Relaxed structures: Fd-3m MgSc2S4(110) on Pnma YScO3(100)

1 cell of MgSc2S4(110) on 2 of YScO3(100), with [1-10] along [010]; the film is strained by +4.9% and +1.9% in the plane and −2.2% along its normal. The learned potential PET-MAD placed the film on the substrate, for up to three pairs of terminations. DFT then relaxed up to 6 Å on each side of the interface, with the rest of the substrate held and the rest of the film rigid, and the same atoms of each slab alone.

The interface (10 Mg, 84 O, 40 S, 48 Sc and 28 Y atoms), relaxed in r2SCAN+rVV10:
210
Lattice="0 7.8883 0 -10.8338 0 0 0 0 51.84" pbc="T T F"
O -7.402 0.138 6.788
O -1.985 0.138 6.788
O -7.402 3.809 6.787
O -1.985 3.809 6.787
O -10.26 1.974 7.234
O -4.843 1.974 7.234
Y -8.038 5.918 7.461
Y -2.621 5.918 7.461
Sc -5.586 0.116 7.644
Sc -0.169 0.116 7.644
Sc -5.587 3.831 7.643
Sc -0.17 3.831 7.643
Y -8.18 1.975 7.798
Y -2.763 1.975 7.798
O -5.923 5.918 7.798
O -0.506 5.918 7.798
O -9.261 4.487 8.743
O -3.844 4.487 8.743
O -9.26 7.346 8.743
O -3.843 7.346 8.743
O -6.433 0.506 9.392
O -1.016 0.506 9.392
O -6.435 3.435 9.39
O -1.018 3.435 9.39
O -8.845 1.973 10.065
O -3.428 1.973 10.065
Y -10.686 5.917 10.059
Y -5.269 5.917 10.059
Sc -8.161 0.02 10.428
Sc -2.744 0.02 10.428
Sc -8.161 3.925 10.428
Sc -2.744 3.925 10.428
O -7.448 5.917 10.675
O -2.031 5.917 10.675
Y -5.531 1.973 10.818
Y -0.114 1.973 10.818
O -9.79 4.484 11.573
O -4.373 4.484 11.573
O -9.788 7.349 11.573
O -4.371 7.349 11.573
O -7.1 0.532 12.184
O -1.683 0.532 12.184
O -7.1 3.413 12.184
O -1.683 3.413 12.184
Y -8.228 5.916 12.922
Y -2.811 5.916 12.922
O -10.132 1.972 12.96
O -4.715 1.972 12.96
Sc -5.417 0 13.286
Sc 0 0 13.286
Sc -5.417 3.944 13.286
Sc 0 3.944 13.286
Y -8.023 1.972 13.65
Y -2.606 1.972 13.65
O -6.119 5.916 13.612
O -0.702 5.916 13.612
O -9.151 4.476 14.388
O -3.734 4.476 14.388
O -9.151 7.357 14.388
O -3.734 7.357 14.388
O -6.442 0.532 15.042
O -1.025 0.532 15.042
O -6.442 3.413 15.042
O -1.025 3.413 15.042
O -8.827 1.972 15.818
O -3.41 1.972 15.818
Y -10.731 5.916 15.78
Y -5.314 5.916 15.78
Sc -8.125 0 16.143
Sc -2.708 0 16.143
Sc -8.125 3.944 16.143
Sc -2.708 3.944 16.143
Y -5.519 1.972 16.507
Y -0.103 1.972 16.507
O -7.423 5.916 16.469
O -2.006 5.916 16.469
O -9.809 4.476 17.245
O -4.392 4.476 17.245
O -9.809 7.357 17.245
O -4.392 7.357 17.245
O -7.1 0.532 17.899
O -1.683 0.532 17.899
O -7.1 3.413 17.899
O -1.683 3.413 17.899
Y -8.228 5.916 18.637
Y -2.811 5.916 18.637
O -10.132 1.972 18.675
O -4.715 1.972 18.675
Sc -5.417 0 19.001
Sc 0 0 19.001
Sc -5.417 3.944 19.001
Sc 0 3.944 19.001
O -6.119 5.916 19.327
O -0.702 5.916 19.327
Y -8.023 1.972 19.365
Y -2.606 1.972 19.365
O -9.151 4.476 20.102
O -3.734 4.476 20.102
O -9.151 7.357 20.102
O -3.734 7.357 20.102
O -1.048 0.567 20.697
O -1.076 3.411 20.693
O -6.46 0.467 20.762
O -6.43 3.416 20.755
Y -10.7 5.918 21.464
Y -5.349 5.925 21.477
O -8.764 1.942 21.551
O -3.396 2.007 21.628
Sc -2.688 3.979 21.794
Sc -2.682 7.879 21.827
Sc -8.081 3.94 21.931
Sc -8.133 7.857 21.9
Y -5.557 1.901 22.23
Y -0.07 2.038 22.168
O -2.001 5.938 22.178
O -7.429 5.891 22.288
O -9.928 4.33 22.761
O -4.473 7.465 22.822
O -4.324 4.515 23.012
O -9.792 7.309 23
O -1.556 0.623 23.446
O -6.934 3.272 23.56
O -1.624 3.552 23.579
O -7.133 0.436 23.722
O -10.166 2.017 24.305
Y -2.631 5.706 24.375
O -4.851 1.937 24.45
Sc -10.609 4.043 24.62
Sc -5.333 4.002 24.636
Y -8.15 6.15 24.611
Sc -5.35 7.749 24.617
Sc -0.011 0.001 24.674
Y -2.715 2.027 24.677
O -6.027 5.845 25.033
O -0.597 5.912 25.024
Y -8.181 2.001 25.126
O -8.799 4.206 25.349
O -3.439 7.538 25.419
O -3.413 4.053 25.767
O -9.151 7.841 25.779
S -1.207 1.377 26.828
S -6.138 0.363 27.034
Sc -3.451 0.138 27.275
Mg -9.802 0.222 27.658
Mg -2.821 3.91 27.683
S -8.73 2.376 28.128
S -8.848 5.98 28.367
S -3.818 6.032 28.616
Sc -6.453 6.259 28.697
S -3.929 2.081 28.82
Sc -6.448 1.937 28.971
Sc -9.216 4.112 30.042
S -0.91 4.028 30.215
S -6.513 4.161 30.153
S -1.097 0.068 30.325
S -6.264 0.029 30.51
Sc -3.564 0.077 30.526
Sc -0.928 2.067 32.003
S -9.185 2.231 31.973
Sc -0.943 5.965 32.027
Mg -4.973 4.025 32.092
S -9.219 5.821 32.059
S -3.557 1.95 32.201
S -3.557 6.075 32.17
Mg -8.008 0.071 32.267
S -1.054 0.065 33.816
S -0.87 4.001 33.813
Sc -3.671 0.06 33.923
Sc -9.089 4.003 33.921
S -6.286 0.057 34.031
S -6.473 4.01 34.029
Mg -10.384 0.053 35.761
S -3.765 1.904 35.761
Sc -6.379 2.035 35.761
S -8.993 2.16 35.76
Mg -2.373 4.009 35.763
S -8.981 5.836 35.76
Sc -6.38 5.978 35.761
S -3.779 6.114 35.761
S -6.286 0.057 37.49
S -6.471 4.009 37.493
Sc -3.672 0.058 37.598
Sc -9.088 4.005 37.601
S -1.056 0.066 37.706
S -0.869 4.001 37.708
Mg -7.79 0.065 39.44
S -3.564 1.892 39.438
Sc -0.964 2.034 39.439
S -9.195 2.17 39.438
Mg -4.967 3.997 39.438
S -9.182 5.849 39.438
Sc -0.962 5.979 39.439
S -3.577 6.104 39.437
S -6.194 0.063 41.242
Sc -3.566 0.056 41.198
S -1.04 0.059 41.172
S -0.829 4.007 41.169
Sc -9.037 4.007 41.437
S -6.404 4.006 41.548
Mg -2.64 4.005 42.667
Sc -6.507 1.804 42.986
Sc -6.507 6.209 42.985
S -3.836 1.96 43.054
S -8.929 2.071 43.085
S -8.929 5.94 43.088
S -3.833 6.05 43.063
Mg -10.421 0.06 43.336
Sc -3.522 0.064 44.633
S -6.102 0.061 44.79
S -1.249 0.077 45.092

The strained slab of Fd-3m MgSc2S4(110) alone (10 Mg, 40 S and 20 Sc atoms), relaxed in r2SCAN+rVV10:
70
Lattice="0 7.8883 0 -10.8338 0 0 0 0 32" pbc="T T F"
S -1.282 0.721 6.816
S -6.201 0.165 6.86
Sc -3.696 0.175 7.145
Mg -10.318 7.784 8.302
S -8.903 5.828 8.389
S -9.037 2.034 8.563
S -3.863 6.168 8.614
Sc -6.574 1.805 8.735
Mg -1.475 2.203 8.737
Sc -6.455 6.235 8.653
S -3.949 1.982 8.771
Sc -9.119 4.005 10.144
S -6.492 4.027 10.073
S -1.071 0.14 10.404
S -0.888 3.949 10.377
S -6.345 0.037 10.469
Sc -3.706 0.011 10.476
Mg -5.017 3.976 12.089
S -9.245 5.816 12.133
S -3.572 1.909 12.228
Sc -0.929 2.054 12.211
S -9.197 2.202 12.18
Sc -0.962 5.949 12.151
S -3.566 6.061 12.224
Mg -7.98 0.056 12.31
S -1.062 0.067 13.896
S -0.877 4.003 13.893
Sc -3.679 0.062 14.003
Sc -9.097 4.005 14.001
S -6.294 0.059 14.11
S -6.481 4.012 14.109
Mg -10.391 0.055 15.841
S -3.773 1.906 15.841
Sc -6.387 2.037 15.841
S -9.001 2.162 15.84
Mg -2.381 4.011 15.842
S -8.989 5.838 15.84
Sc -6.388 5.98 15.841
S -3.786 6.117 15.841
S -6.294 0.059 17.57
S -6.479 4.011 17.573
Sc -3.68 0.06 17.678
Sc -9.096 4.006 17.681
S -1.064 0.068 17.786
S -0.877 4.003 17.788
Mg -7.798 0.067 19.52
S -3.572 1.894 19.517
Sc -0.971 2.035 19.519
S -9.203 2.172 19.518
Mg -4.974 3.999 19.518
S -9.19 5.851 19.518
Sc -0.97 5.981 19.519
S -3.584 6.106 19.517
S -0.837 4.009 21.248
S -6.202 0.065 21.322
Sc -3.574 0.058 21.278
S -1.048 0.061 21.252
Sc -9.044 4.009 21.517
S -6.412 4.008 21.628
Mg -2.648 4.007 22.747
Sc -6.515 1.806 23.066
S -3.844 1.962 23.134
S -3.84 6.052 23.143
Sc -6.515 6.211 23.065
S -8.937 2.073 23.165
S -8.937 5.942 23.168
Mg -10.429 0.062 23.416
Sc -3.529 0.066 24.713
S -6.109 0.063 24.87
S -1.256 0.079 25.172
